Relaxed structures: R-3m PdCoO2(01-15) on Fddd TiSi2(010)

3 cells of PdCoO2(01-15) on 3 of TiSi2(010), with [3-411] along [30-1]; the film is strained by +0.7% and −0.1% in the plane and −0.2% along its normal. The learned potential PET-MAD placed the film on the substrate, for up to three pairs of terminations. DFT then relaxed up to 6 Å on each side of the interface, with the rest of the substrate held and the rest of the film rigid, and the same atoms of each slab alone.

The interface (18 Co, 36 O, 18 Pd, 36 Si and 18 Ti atoms), relaxed in r2SCAN+rVV10:
126
Lattice="7.1659 4.2541 0 -7.1659 4.2541 0 0 0 38.4" pbc="T T F"
Si -1.204 2.115 7.51
Si -3.593 6.37 7.51
Si 1.184 6.37 7.51
Ti -7.161 4.252 8.044
Ti -2.383 4.252 8.044
Ti 2.394 4.252 8.044
Si -3.583 2.13 8.786
Si 1.194 2.13 8.786
Si -1.194 6.384 8.786
Si -4.775 4.255 9.19
Si 0.002 4.255 9.19
Si 4.779 4.255 9.19
Ti -1.197 2.128 10.118
Ti 3.581 2.128 10.118
Ti 1.192 6.383 10.118
Si -0.001 0.001 10.801
Si -2.389 4.255 10.801
Si 2.388 4.255 10.801
Si 1.191 2.126 11.358
Si -1.198 6.38 11.358
Si 3.579 6.38 11.358
Ti -4.777 4.255 12.091
Ti 0 4.255 12.091
Ti 4.777 4.255 12.091
Si -1.194 2.127 12.815
Si 3.583 2.127 12.815
Si 1.194 6.381 12.815
Si 0 0 13.437
Si -2.389 4.254 13.437
Si 2.389 4.254 13.437
Ti 1.198 2.124 14.158
Ti -1.197 6.383 14.203
Ti 3.572 6.386 14.218
Si 0.002 4.241 14.769
Si -4.769 4.269 14.885
Si 4.781 4.268 14.872
Si -1.207 2.138 15.437
Si -3.571 6.385 15.459
Si 1.172 6.398 15.524
Ti 2.428 4.277 16.22
Ti -0.02 0.042 16.319
Ti -2.383 4.265 16.251
Si 1.241 2.115 16.84
Si -1.275 6.496 16.997
Si -3.587 2.142 17.124
Si -0.002 4.412 17.189
Si -4.837 4.207 17.51
Si 4.699 4.312 17.625
Ti -1.089 2.281 18.096
Ti 3.439 2.134 18.175
Ti 1.177 6.254 18.515
Si 1.304 3.497 18.869
Si 6.865 4.085 19.013
Pd -1.479 5.111 19.03
Si -3.481 4.032 19.49
Pd -2.72 1.81 19.71
Pd 4.823 3.403 19.914
O 0.423 3.221 20.442
O 0.389 0.469 20.471
O 0.454 6.063 20.486
Co 1.722 1.869 20.654
Co 1.657 4.677 20.766
Co 1.597 7.491 20.775
O 2.935 3.255 20.947
O -4.238 4.64 20.88
O 2.801 6.09 21.037
Pd -1.255 3.26 21.687
Pd -1.168 6.067 21.751
Pd 5.97 4.755 21.851
O 1.799 1.82 22.662
O -5.378 3.275 22.74
O 1.79 4.65 22.739
Co 3.045 3.241 22.81
Co -4.111 4.67 22.816
O -2.866 3.248 22.912
O 4.292 4.684 22.944
O -2.84 6.083 22.905
Co 3.01 6.092 22.854
Pd 0.182 1.852 23.822
Pd 0.151 4.657 23.818
Pd 0.157 7.515 23.835
O 3.19 3.251 24.695
O -3.978 4.677 24.679
O 3.2 6.096 24.722
Co -2.722 3.256 24.812
Co 4.436 4.675 24.819
Co -2.727 6.092 24.806
O -1.479 1.843 24.935
O -1.49 4.675 24.931
O -1.492 7.507 24.936
Pd 1.535 3.258 25.815
Pd -5.631 4.676 25.815
Pd 1.535 6.094 25.815
O -2.591 3.257 26.689
O 4.575 4.675 26.689
O -2.591 6.093 26.689
Co -1.343 1.838 26.822
Co -1.343 4.674 26.822
Co -1.343 7.51 26.822
O -0.11 0.42 26.939
O -0.11 3.256 26.939
O -0.11 6.092 26.939
Pd 2.925 1.841 27.801
Pd -4.241 3.259 27.801
Pd 2.925 4.677 27.801
O -1.209 1.839 28.716
O -1.209 4.675 28.716
O -1.209 7.511 28.716
Co 0.037 0.421 28.845
Co 0.037 3.258 28.845
Co 0.037 6.094 28.845
O 1.275 1.84 28.917
O 1.275 4.676 28.917
O 1.275 7.512 28.917
Pd -2.917 1.84 29.78
Pd 4.249 3.258 29.78
Pd -2.917 4.676 29.78
O 0.286 0.421 30.698
Co 1.521 1.839 30.728
O 0.286 3.257 30.698
Co 1.521 4.676 30.728
O 0.286 6.093 30.698
Co 1.521 7.512 30.728
O 2.683 3.257 30.941
O -4.482 4.675 30.941
O 2.683 6.093 30.941

The strained slab of R-3m PdCoO2(01-15) alone (18 Co, 36 O and 18 Pd atoms), relaxed in r2SCAN+rVV10:
72
Lattice="7.1659 4.2541 0 -7.1659 4.2541 0 0 0 24" pbc="T T F"
Pd -2.496 1.86 6.511
Pd 4.67 3.278 6.511
Pd -2.496 4.696 6.511
O 0.439 0.443 7.217
O 0.439 3.279 7.217
O 0.439 6.115 7.217
Co 1.607 1.861 7.403
O 2.883 3.279 7.448
O -4.283 4.697 7.448
Co 1.607 4.697 7.403
O 2.883 6.115 7.448
Co 1.607 7.533 7.403
Pd -1.139 3.279 8.392
Pd 6.026 4.697 8.392
Pd -1.14 6.115 8.392
O 1.84 1.861 9.235
O -5.326 3.279 9.235
O 1.84 4.697 9.235
Co 3.083 3.279 9.345
Co -4.083 4.697 9.345
Co 3.083 6.115 9.345
O -2.833 3.279 9.471
O 4.333 4.697 9.471
O -2.833 6.115 9.471
Pd 0.195 1.861 10.359
Pd 0.195 4.697 10.359
Pd 0.195 7.533 10.359
O 3.223 3.279 11.23
O -3.943 4.697 11.23
O 3.223 6.115 11.23
Co -2.696 3.279 11.354
Co 4.469 4.697 11.354
Co -2.696 6.115 11.354
O -1.45 1.861 11.476
O -1.45 4.697 11.476
O -1.45 7.533 11.476
Pd 1.574 3.28 12.359
Pd -5.592 4.698 12.359
Pd 1.574 6.116 12.359
O -2.552 3.279 13.233
O 4.614 4.697 13.233
O -2.552 6.115 13.233
Co -1.305 1.86 13.366
Co -1.305 4.696 13.366
Co -1.305 7.532 13.366
O -0.071 0.442 13.482
O -0.071 3.278 13.482
O -0.071 6.114 13.482
Pd 2.964 1.863 14.345
Pd -4.202 3.281 14.345
Pd 2.964 4.699 14.345
O -1.17 1.861 15.26
O -1.17 4.697 15.26
O -1.17 7.533 15.26
Co 0.076 0.443 15.389
Co 0.076 3.279 15.389
Co 0.076 6.115 15.389
O 1.314 1.862 15.461
O 1.314 4.698 15.461
O 1.314 7.534 15.461
Pd -2.878 1.862 16.323
Pd 4.287 3.28 16.323
Pd -2.878 4.698 16.323
O 0.325 0.443 17.242
O 0.325 3.279 17.242
O 0.325 6.115 17.242
Co 1.56 1.861 17.271
Co 1.56 4.697 17.271
Co 1.56 7.534 17.271
O 2.722 3.279 17.484
O -4.444 4.697 17.484
O 2.722 6.115 17.484

The interface (18 Co, 36 O, 18 Pd, 36 Si and 18 Ti atoms), relaxed in r2SCAN+rVV10:
126
Lattice="7.1659 4.2541 0 -7.1659 4.2541 0 0 0 38.4" pbc="T T F"
Si -1.204 2.115 7.47
Si -3.593 6.37 7.47
Si 1.184 6.37 7.47
Ti -7.161 4.252 8.004
Ti -2.383 4.252 8.004
Ti 2.394 4.252 8.004
Si -3.583 2.13 8.745
Si 1.194 2.13 8.745
Si -1.194 6.384 8.745
Si -4.775 4.255 9.149
Si 0.002 4.255 9.149
Si 4.779 4.255 9.149
Ti -1.197 2.128 10.077
Ti 3.581 2.128 10.077
Ti 1.192 6.383 10.077
Si -0.001 0.001 10.76
Si -2.389 4.255 10.76
Si 2.388 4.255 10.76
Si 1.191 2.126 11.317
Si -1.198 6.38 11.317
Si 3.579 6.38 11.317
Ti -4.777 4.255 12.05
Ti 0 4.255 12.05
Ti 4.777 4.255 12.05
Si -1.194 2.127 12.775
Si 3.583 2.127 12.775
Si 1.194 6.381 12.775
Si 0 0 13.396
Si -2.389 4.254 13.396
Si 2.389 4.254 13.396
Ti 1.188 2.144 14.097
Ti -1.199 6.375 14.131
Ti 3.579 6.379 14.139
Si -4.763 4.28 14.733
Si 4.763 4.248 14.852
Si -0.003 4.262 14.853
Si -1.209 2.122 15.377
Si 1.193 6.397 15.414
Si 3.576 2.136 15.469
Ti -2.388 4.247 16.214
Ti 0.002 0.018 16.291
Ti 2.365 4.291 16.297
Si 1.073 2.272 16.715
Si -1.152 6.356 16.831
Si 3.597 6.323 17.034
Si -4.767 4.212 17.155
Si 4.742 4.116 17.344
Si -0.069 4.343 17.579
Ti -1.225 1.966 18.11
Ti -3.394 6.222 18.339
Ti 1.274 6.391 18.323
Si 1.284 1.144 18.793
Si -3.202 3.56 18.885
Si 2.412 3.874 19.38
O -1.807 6.358 19.689
O 5.5 5.095 19.833
O -1.644 3.459 19.866
Co -0.442 4.963 19.931
Co -0.544 7.815 19.984
Co -0.359 2.115 20.209
O 0.742 6.421 20.163
O 0.827 0.625 20.319
O 0.92 3.632 20.271
Pd 3.787 5.022 21.017
Pd -3.363 6.421 21.046
Pd -3.297 3.562 21.22
O -0.366 5 21.986
O -0.374 7.818 21.994
O -0.319 2.169 22.139
Co 0.876 6.413 22.111
Co 0.907 0.726 22.203
Co 0.909 3.598 22.185
O 2.157 5.016 22.245
O 2.166 2.162 22.275
O -5.019 3.566 22.274
Pd 5.181 3.579 23.14
Pd -1.975 2.154 23.207
Pd -1.967 5.019 23.161
O 1.043 0.745 24.049
O 1.04 3.59 24.04
O 1.023 6.416 24
Co 2.286 5.006 24.148
Co 2.294 2.168 24.161
Co -4.884 3.576 24.157
O 3.532 3.589 24.276
O -3.631 5 24.279
O 3.521 6.416 24.281
Pd -0.613 0.749 25.157
Pd -0.613 3.585 25.157
Pd -0.613 6.421 25.157
O 2.425 2.166 26.038
O -4.741 3.584 26.038
O 2.425 5.002 26.038
Co -3.495 2.165 26.161
Co 3.671 3.583 26.161
Co -3.495 5.002 26.161
O -2.252 3.583 26.292
O 4.914 5.001 26.292
O -2.252 6.419 26.292
Pd 0.776 2.168 27.154
Pd 0.776 5.004 27.154
Pd 0.776 7.84 27.154
O -3.359 2.166 28.044
O 3.807 3.584 28.044
O -3.359 5.002 28.044
Co -2.111 3.584 28.18
Co 5.054 5.002 28.18
Co -2.111 6.42 28.18
O -0.864 2.166 28.293
O -0.863 5.002 28.293
O -0.863 7.838 28.293
Pd 2.104 3.586 29.125
Pd -5.062 5.004 29.125
Pd 2.104 6.422 29.125
Co -0.632 2.166 30.131
O -1.911 3.585 30.078
Co -0.632 5.002 30.131
O 5.255 5.003 30.078
O -1.911 6.421 30.078
Co -0.632 7.838 30.131
O 0.534 0.748 30.33
O 0.535 3.584 30.33
O 0.534 6.42 30.33
Pd 3.443 2.166 31
Pd -3.723 3.584 31
Pd 3.443 5.003 31

The strained slab of R-3m PdCoO2(01-15) alone (18 Co, 36 O and 18 Pd atoms), relaxed in r2SCAN+rVV10:
72
Lattice="7.1659 4.2541 0 -7.1659 4.2541 0 0 0 24" pbc="T T F"
O -1.735 3.599 6.544
O 5.43 5.017 6.544
O -1.735 6.435 6.544
Co -0.567 2.181 6.731
Co -0.567 5.017 6.731
Co -0.567 7.853 6.731
O 0.676 0.763 6.764
O 0.676 3.599 6.764
O 0.676 6.435 6.764
Pd -3.312 3.599 7.691
Pd 3.854 5.017 7.691
Pd -3.312 6.435 7.691
O -0.35 2.181 8.547
O -0.35 5.017 8.547
O -0.35 7.854 8.547
Co 0.894 0.764 8.619
Co 0.894 3.6 8.619
Co 0.894 6.436 8.619
O 2.143 2.182 8.751
O -5.023 3.6 8.751
O 2.143 5.018 8.751
Pd -1.994 2.182 9.658
Pd 5.172 3.6 9.658
Pd -1.994 5.018 9.658
O 1.034 0.764 10.522
O 1.034 3.6 10.522
O 1.034 6.436 10.522
Co 2.274 2.182 10.634
Co -4.892 3.6 10.634
Co 2.274 5.018 10.634
O -3.642 2.182 10.764
O 3.524 3.6 10.764
O -3.642 5.018 10.764
Pd -0.611 0.765 11.642
Pd -0.611 3.601 11.642
Pd -0.611 6.437 11.642
O 2.427 2.182 12.523
O -4.739 3.6 12.523
O 2.427 5.018 12.523
Co -3.493 2.181 12.646
Co 3.673 3.599 12.646
Co -3.493 5.017 12.646
O -2.25 3.598 12.777
O 4.916 5.016 12.777
O -2.25 6.434 12.777
Pd 0.778 2.183 13.638
Pd 0.778 5.019 13.638
Pd 0.778 7.855 13.638
O -3.357 2.182 14.528
O 3.809 3.6 14.528
O -3.357 5.018 14.528
Co -2.11 3.6 14.665
Co 5.056 5.018 14.665
Co -2.109 6.436 14.665
O -0.862 2.182 14.778
O -0.862 5.018 14.778
O -0.862 7.854 14.778
Pd 2.106 3.601 15.61
Pd -5.06 5.019 15.61
Pd 2.106 6.437 15.61
Co -0.63 2.182 16.616
O -1.909 3.6 16.563
Co -0.63 5.018 16.616
O 5.257 5.018 16.563
O -1.909 6.436 16.563
Co -0.63 7.854 16.616
O 0.536 0.763 16.815
O 0.536 3.599 16.815
O 0.536 6.435 16.815
Pd 3.444 2.182 17.485
Pd -3.721 3.6 17.485
Pd 3.444 5.018 17.485
